Relaxed surfaces of NbMo (Cmmm)

Miller indices refer to the conventional cell with roughly a = 3.2 Å, b = 4.6 Å, c = 4.5 Å. A slab's termination, or an adsorbate's site, needn't be the most stable one. Unless it was free, the lattice is the bulk crystal's, which may come from another functional.

A (010) slab (4 Mo and 4 Nb atoms), relaxed in RPBE:
8
Lattice="3.2463 0 0 0 4.5506 0 0 0 21.7101" pbc="T T F"
Nb 0 0 7.38
Mo 1.623 2.275 7.542
Nb 1.623 0 9.685
Mo 0 2.275 9.689
Nb 0 0 12.025
Mo 1.623 2.275 12.021
Mo 0 2.275 14.168
Nb 1.623 0 14.33

A (010) slab with CO added as an adsorbate (1 C, 8 Mo, 8 Nb and 1 O atoms), relaxed in RPBE with the first 8 atoms held:
18
Lattice="3.2463 4.5506 0 -3.2463 4.5506 0 0 0 21.7101" pbc="T T F"
Nb 0 0 6.13
Nb 0 4.551 6.13
Mo -1.623 2.275 6.292
Mo 1.623 2.275 6.292
Mo 0 2.275 8.439
Nb -1.623 4.551 8.435
Nb 1.623 4.551 8.435
Mo 0 6.826 8.439
Mo -1.606 2.277 10.75
Mo 1.617 2.276 10.74
Nb -3.236 4.555 10.795
Nb 0.013 4.564 10.802
Mo 0.057 2.274 12.957
Mo 0.081 6.855 12.954
Nb 1.69 4.599 13.136
Nb -1.575 4.648 13.163
C -1.776 2.595 14.333
O -0.817 3.191 14.944

A (010) slab with CO added as an adsorbate (1 C, 8 Mo, 8 Nb and 1 O atoms), relaxed in RPBE with the first 8 atoms held:
18
Lattice="3.2463 4.5506 0 -3.2463 4.5506 0 0 0 21.7101" pbc="T T F"
Nb 0 0 6.13
Nb 0 4.551 6.13
Mo -1.623 2.275 6.292
Mo 1.623 2.275 6.292
Mo 0 2.275 8.439
Nb -1.623 4.551 8.435
Nb 1.623 4.551 8.435
Mo 0 6.826 8.439
Mo 1.612 6.826 10.724
Nb 0.003 0.005 10.795
Nb 0.003 4.546 10.795
Mo -1.616 6.826 10.762
Mo 0.091 2.275 12.965
Mo 0.027 6.826 12.969
Nb -1.596 4.506 13.121
Nb 1.65 4.595 13.121
C 1.443 2.275 14.422
O -0.834 6.826 15.203

A (010) slab with CO added as an adsorbate (1 C, 8 Mo, 8 Nb and 1 O atoms), relaxed in RPBE with the first 8 atoms held:
18
Lattice="3.2463 4.5506 0 -3.2463 4.5506 0 0 0 21.7101" pbc="T T F"
Nb 0 0 6.13
Nb 0 4.551 6.13
Mo -1.623 2.275 6.292
Mo 1.623 2.275 6.292
Mo 0 2.275 8.439
Nb -1.623 4.551 8.435
Nb 1.623 4.551 8.435
Mo 0 6.826 8.439
Nb 0 0.02 10.784
Nb 0 4.537 10.781
Mo -1.605 6.82 10.76
Mo 1.605 6.82 10.76
Mo 0 6.825 12.891
Mo 0 2.301 13.026
Nb -1.631 4.586 13.118
Nb 1.631 4.586 13.118
C 0 3.122 14.877
O 0 3.5 15.996
